Relaxed structures from a DFT study of P on N's site at the I1 stacking fault on (0001) in GaN (P63mc)

They can include metastable forms and reference structures, such as a clean host or a free molecule. Learned potentials proposed many of the starting structures, and made any amorphous part.

A guest at one site (Ga108N107P), relaxed in r2SCAN:
216
Lattice="9.551 -5.5143 0 0 11.0286 0 -1.5918 0.9191 23.3344" pbc="T T T"
N 4.775 -2.757 1.939
N 7.884 -2.768 1.95
P 1.592 2.757 1.931
N 7.959 2.757 1.939
N -0.047 10.968 1.95
N 3.23 -0.06 1.95
N 6.384 -0.01 1.952
N 4.851 2.746 1.95
N 6.351 5.505 1.952
N -0.029 5.585 1.95
N 3.212 5.585 1.95
N 1.592 8.291 1.952
Ga 4.814 -0.951 2.596
Ga 1.592 -0.901 2.595
Ga 7.975 -0.928 2.595
Ga 6.414 1.821 2.597
Ga 4.76 4.586 2.595
Ga 7.921 4.563 2.596
Ga 6.32 7.335 2.596
Ga -0.009 7.401 2.596
Ga 3.192 7.401 2.597
Ga 9.352 -3.791 2.68
Ga 3.382 1.723 2.68
Ga 1.592 4.824 2.68
N 1.592 -0.913 4.553
N 4.784 -0.926 4.554
N 7.965 -0.922 4.553
N -0.041 1.815 4.612
N 3.224 1.814 4.612
N 6.377 1.834 4.554
N 1.592 4.642 4.612
N 4.77 4.592 4.553
N 7.95 4.589 4.554
N 6.357 7.348 4.554
N -0.001 7.363 4.554
N 3.185 7.363 4.554
Ga 4.775 -2.757 5.202
Ga 7.937 -2.752 5.219
Ga 3.191 -0.022 5.219
Ga 6.371 -0.002 5.194
Ga 1.592 2.757 5.158
Ga 4.798 2.762 5.219
Ga 7.959 2.757 5.202
Ga -0.016 5.531 5.219
Ga 3.199 5.531 5.219
Ga 6.364 5.512 5.194
Ga 1.592 8.276 5.194
Ga -0.007 11.007 5.219
N 6.366 0 7.147
N 1.592 2.757 7.126
N 6.368 5.515 7.147
N 1.592 8.271 7.147
N 4.775 -2.757 7.152
N 7.951 -2.753 7.163
N 3.184 -0.009 7.163
N 4.784 2.762 7.163
N 7.959 2.757 7.152
N -0.008 5.519 7.163
N 3.191 5.519 7.163
N -0.001 11.019 7.163
Ga 4.779 -0.921 7.793
Ga 7.954 -0.916 7.797
Ga 0.002 1.839 7.777
Ga 3.181 1.839 7.776
Ga 6.371 1.836 7.793
Ga 1.592 4.593 7.777
Ga 4.78 4.598 7.797
Ga 7.955 4.594 7.793
Ga 0 7.356 7.793
Ga 3.183 7.357 7.793
Ga 6.364 7.35 7.793
Ga 1.592 10.104 7.797
N 4.778 -0.919 9.741
N 7.958 -0.918 9.744
N 0 1.839 9.73
N 3.182 1.839 9.73
N 6.369 1.836 9.741
N 1.592 4.595 9.731
N 4.776 4.596 9.743
N 7.957 4.595 9.741
N 0 7.354 9.741
N 3.183 7.355 9.741
N 6.366 7.351 9.741
N 1.591 10.108 9.743
Ga 4.775 -2.757 10.376
Ga 7.96 -2.758 10.371
Ga -0.001 0.002 10.371
Ga 3.184 0.002 10.37
Ga 6.368 0 10.378
Ga 1.591 2.757 10.368
Ga 4.774 2.756 10.37
Ga 7.959 2.757 10.376
Ga 0.002 5.514 10.371
Ga 3.181 5.514 10.371
Ga 6.367 5.514 10.378
Ga 1.592 8.272 10.378
N 4.775 -2.757 12.325
N 7.96 -2.758 12.323
N -0.001 0.001 12.323
N 3.184 0.001 12.322
N 6.368 0 12.328
N 1.591 2.757 12.32
N 4.775 2.757 12.322
N 7.959 2.757 12.325
N 0.001 5.514 12.323
N 3.182 5.514 12.323
N 6.367 5.514 12.326
N 1.592 8.272 12.326
Ga 7.959 -4.595 12.964
Ga 3.184 -1.837 12.963
Ga 6.368 -1.839 12.964
Ga 1.592 0.92 12.961
Ga 4.774 0.92 12.962
Ga 7.96 0.919 12.964
Ga 0 3.676 12.962
Ga 3.183 3.676 12.961
Ga 6.366 3.675 12.963
Ga 1.591 6.433 12.964
Ga 4.774 6.433 12.962
Ga -0.001 9.191 12.962
N 7.958 -4.596 14.913
N 3.183 -1.838 14.91
N 6.366 -1.839 14.913
N 1.592 0.919 14.911
N 4.774 0.92 14.909
N 7.959 0.92 14.913
N 0 3.676 14.913
N 3.184 3.676 14.911
N 6.367 3.676 14.91
N 1.591 6.434 14.913
N 4.775 6.434 14.909
N -0.001 9.19 14.909
Ga 7.958 -2.758 15.548
Ga 3.185 -0.001 15.548
Ga 6.366 0.001 15.544
Ga 1.592 2.757 15.548
Ga 4.777 2.756 15.548
Ga 7.959 2.759 15.548
Ga 0 5.515 15.549
Ga 3.185 5.515 15.544
Ga 6.365 5.513 15.547
Ga 1.591 8.274 15.547
Ga 4.773 8.27 15.548
Ga 0 11.027 15.544
N 7.956 -2.759 17.499
N 3.187 -0.002 17.496
N 6.364 0.002 17.491
N 1.594 2.756 17.499
N 4.779 2.755 17.496
N 7.959 2.762 17.496
N 0 5.517 17.499
N 3.187 5.516 17.491
N 6.363 5.512 17.496
N 1.591 8.276 17.496
N 4.771 8.269 17.496
N 0 11.025 17.491
Ga 3.183 -1.838 18.14
Ga 6.359 -1.834 18.126
Ga 1.592 0.911 18.126
Ga 4.775 0.919 18.139
Ga 7.952 0.924 18.126
Ga 0 3.676 18.129
Ga 3.191 3.68 18.126
Ga 6.367 3.676 18.14
Ga 1.599 6.438 18.126
Ga 4.775 6.433 18.139
Ga 7.958 6.425 18.125
Ga 0 9.191 18.139
N 3.183 -1.838 20.091
N 6.351 -1.831 20.071
N 1.593 0.902 20.071
N 4.776 0.919 20.091
N 7.945 0.929 20.071
N 0 3.676 20.083
N 3.199 3.683 20.071
N 6.367 3.676 20.09
N 1.606 6.443 20.071
N 4.775 6.433 20.091
N 7.957 6.416 20.071
N 0 9.191 20.091
Ga 7.933 -2.772 20.673
Ga 0 0.001 20.731
Ga 3.187 -0.002 20.731
Ga 6.369 -0.001 20.731
Ga 1.618 2.742 20.673
Ga 4.779 2.755 20.731
Ga 7.959 2.761 20.731
Ga 0 5.545 20.673
Ga 3.182 5.513 20.732
Ga 6.364 5.512 20.731
Ga 1.592 8.275 20.731
Ga 4.772 8.27 20.731
N 7.919 -2.781 22.606
N 1.632 2.734 22.606
N 0 5.561 22.606
N 0 0.011 22.69
N 3.191 -0.002 22.683
N 6.377 -0.006 22.69
N 4.781 2.751 22.683
N 7.961 2.765 22.683
N 3.174 5.509 22.69
N 6.36 5.512 22.683
N 1.59 8.279 22.683
N 4.77 8.266 22.683
Ga 0 3.676 23.054
Ga 3.184 -1.838 23.322
Ga 6.366 -1.848 23.324
Ga 1.601 0.923 23.325
Ga 4.783 0.914 23.33
Ga 3.185 3.666 23.325
Ga 6.367 3.676 23.322
Ga -1.584 6.439 23.325
Ga 1.583 6.439 23.325
Ga 4.768 6.429 23.33
Ga 7.95 6.437 23.324
Ga 0 9.199 23.33

A guest at one site (Ga108N107P), relaxed in r2SCAN:
216
Lattice="9.551 -5.5143 0 0 11.0286 0 -1.5918 0.9191 23.3344" pbc="T T T"
Ga 7.912 -2.74 0.004
Ga 0.015 0.009 0.002
Ga 6.352 0.009 0.002
Ga 9.513 0.032 0.004
Ga 8.006 2.774 0.004
Ga 3.183 5.496 0.002
Ga 6.405 5.546 0.004
Ga 1.583 8.222 0.004
Ga 4.784 8.222 0.004
Ga 3.183 -0.23 0.088
Ga 1.393 2.872 0.087
Ga 4.974 2.872 0.087
N 7.949 -2.753 1.961
N 0.005 0.003 1.961
N 3.183 -0.047 2.02
N 6.362 0.003 1.961
N 1.551 2.781 2.02
N 4.816 2.781 2.02
N 7.969 2.761 1.961
N -0.009 5.521 1.961
N 3.184 5.508 1.961
N 6.376 5.521 1.961
N 1.59 8.261 1.961
N 4.777 8.261 1.961
Ga 6.367 -3.676 2.61
Ga 4.791 -0.936 2.626
Ga 7.955 -0.917 2.602
Ga -0.023 1.833 2.626
Ga 3.183 1.838 2.566
Ga 6.39 1.833 2.626
Ga 1.585 4.617 2.626
Ga 4.783 4.617 2.626
Ga 7.963 4.597 2.602
Ga 3.184 7.348 2.602
Ga 0 7.352 2.609
Ga 1.576 10.092 2.626
N 3.183 1.838 4.533
N 6.367 -3.676 4.559
N 4.783 -0.924 4.57
N 7.96 -0.919 4.554
N -0.009 1.834 4.57
N 6.376 1.834 4.57
N 1.591 4.605 4.57
N 4.776 4.605 4.57
N 7.958 4.595 4.554
N 0 7.352 4.559
N 3.183 7.353 4.554
N 1.584 10.105 4.57
Ga 7.956 -2.755 5.2
Ga 3.183 0.003 5.184
Ga 6.372 -0.003 5.204
Ga 1.594 2.756 5.184
Ga 4.773 2.756 5.184
Ga 7.962 2.76 5.2
Ga -0.004 5.516 5.2
Ga 3.183 5.52 5.204
Ga 6.371 5.516 5.2
Ga 1.592 8.267 5.2
Ga 4.775 8.267 5.2
Ga -0.005 11.026 5.204
N 7.958 -2.756 7.148
N 3.183 0.001 7.137
N 1.592 2.757 7.138
N 4.774 2.757 7.137
N 7.96 2.759 7.148
N -0.002 5.515 7.148
N 6.369 5.515 7.148
N 1.592 8.27 7.148
N 4.775 8.269 7.148
N 6.368 -0.001 7.15
N 3.183 5.516 7.15
N -0.002 11.028 7.15
Ga 6.367 -3.676 7.785
Ga 1.593 -0.918 7.779
Ga 4.773 -0.919 7.779
Ga 7.959 -0.919 7.787
Ga 0.001 1.84 7.78
Ga 3.183 1.838 7.777
Ga 6.366 1.84 7.779
Ga 1.591 4.594 7.78
Ga 4.776 4.594 7.779
Ga 7.959 4.596 7.787
Ga 0 7.352 7.785
Ga 3.183 7.352 7.787
N 6.367 -3.676 9.733
N 1.592 -0.918 9.729
N 4.774 -0.919 9.729
N 7.959 -0.919 9.734
N 0 1.839 9.731
N 3.183 1.838 9.728
N 6.366 1.839 9.729
N 1.591 4.595 9.731
N 4.775 4.595 9.729
N 7.959 4.595 9.734
N 0 7.352 9.733
N 3.183 7.352 9.734
Ga 4.775 -2.756 10.366
Ga 7.959 -2.757 10.367
Ga 0.001 0 10.365
Ga 3.183 0 10.364
Ga 6.366 0.001 10.363
Ga 1.592 2.757 10.366
Ga 4.775 2.757 10.364
Ga 7.958 2.757 10.366
Ga 0 5.514 10.367
Ga 3.184 5.514 10.365
Ga 6.366 5.514 10.365
Ga 1.591 8.273 10.365
N 4.775 -2.756 12.316
N 7.958 -2.757 12.318
N 0 -0.001 12.316
N 3.183 -0.001 12.316
N 6.367 0 12.313
N 1.592 2.757 12.318
N 4.776 2.758 12.316
N 7.958 2.757 12.316
N -0.001 5.515 12.318
N 3.184 5.515 12.316
N 6.366 5.514 12.314
N 1.591 8.273 12.314
Ga 6.365 -1.836 12.955
Ga 1.591 0.918 12.956
Ga 4.776 0.918 12.952
Ga 7.957 0.92 12.955
Ga -0.001 3.677 12.956
Ga 3.184 3.677 12.956
Ga 6.368 3.677 12.955
Ga 1.592 6.435 12.952
Ga 4.777 6.435 12.955
Ga 7.957 6.432 12.952
Ga -0.001 9.189 12.955
Ga 3.183 9.189 12.955
N 6.363 -1.835 14.904
N 1.591 0.916 14.906
N 4.778 0.917 14.899
N 7.955 0.921 14.904
N -0.003 3.678 14.907
N 3.186 3.678 14.906
N 6.371 3.679 14.904
N 1.591 6.437 14.899
N 4.779 6.436 14.904
N 7.955 6.431 14.899
N 0 9.186 14.904
N 3.183 9.186 14.904
Ga 4.775 -2.757 15.547
Ga 7.951 -2.761 15.533
Ga 3.19 -0.005 15.533
Ga 6.367 0 15.547
Ga 1.591 2.757 15.536
Ga 4.783 2.754 15.533
Ga 7.959 2.757 15.547
Ga -0.001 5.523 15.533
Ga 3.184 5.523 15.533
Ga 6.367 5.514 15.547
Ga 1.591 8.272 15.547
Ga -0.008 11.024 15.533
N 4.775 -2.757 17.498
N 7.943 -2.764 17.478
N 3.197 -0.01 17.479
N 6.366 0.001 17.499
N 1.591 2.757 17.491
N 4.791 2.75 17.478
N 7.959 2.757 17.498
N -0.002 5.532 17.478
N 3.185 5.532 17.478
N 6.368 5.515 17.499
N 1.591 8.271 17.499
N -0.014 11.019 17.479
Ga 7.96 -4.594 18.139
Ga 6.363 -1.836 18.138
Ga 1.591 0.889 18.08
Ga 4.774 0.92 18.139
Ga 7.956 0.921 18.138
Ga -0.027 3.692 18.08
Ga 3.21 3.692 18.08
Ga 6.371 3.678 18.138
Ga 1.591 6.432 18.139
Ga 4.778 6.436 18.138
Ga -0.001 9.187 18.138
Ga 3.184 9.187 18.139
N 1.591 0.872 20.014
N -0.041 3.7 20.013
N 3.224 3.7 20.013
N 7.968 -4.59 20.097
N 6.362 -1.832 20.09
N 4.766 0.925 20.097
N 7.951 0.921 20.09
N 6.373 3.682 20.09
N 1.592 6.422 20.097
N 4.783 6.435 20.09
N 0.002 9.183 20.09
N 3.181 9.183 20.09
Ga 1.592 2.757 20.461
Ga 4.775 -2.757 20.729
Ga 7.958 -2.747 20.732
Ga 3.175 -0.006 20.732
Ga 6.36 0.004 20.737
Ga 4.776 2.767 20.732
Ga 7.959 2.757 20.729
Ga -0.01 5.51 20.732
Ga 3.193 5.51 20.732
Ga 6.375 5.519 20.737
Ga 1.592 8.263 20.737
Ga 0.008 11.023 20.732
N 4.775 -2.757 22.681
N 7.884 -2.747 22.692
N 3.212 -0.071 22.692
N 6.351 0.01 22.694
P 1.592 2.757 22.673
N 4.851 2.768 22.692
N 7.959 2.757 22.681
N 6.384 5.524 22.694
N -0.047 5.574 22.692
N 3.23 5.574 22.692
N 1.592 8.252 22.694
N -0.029 10.958 22.692
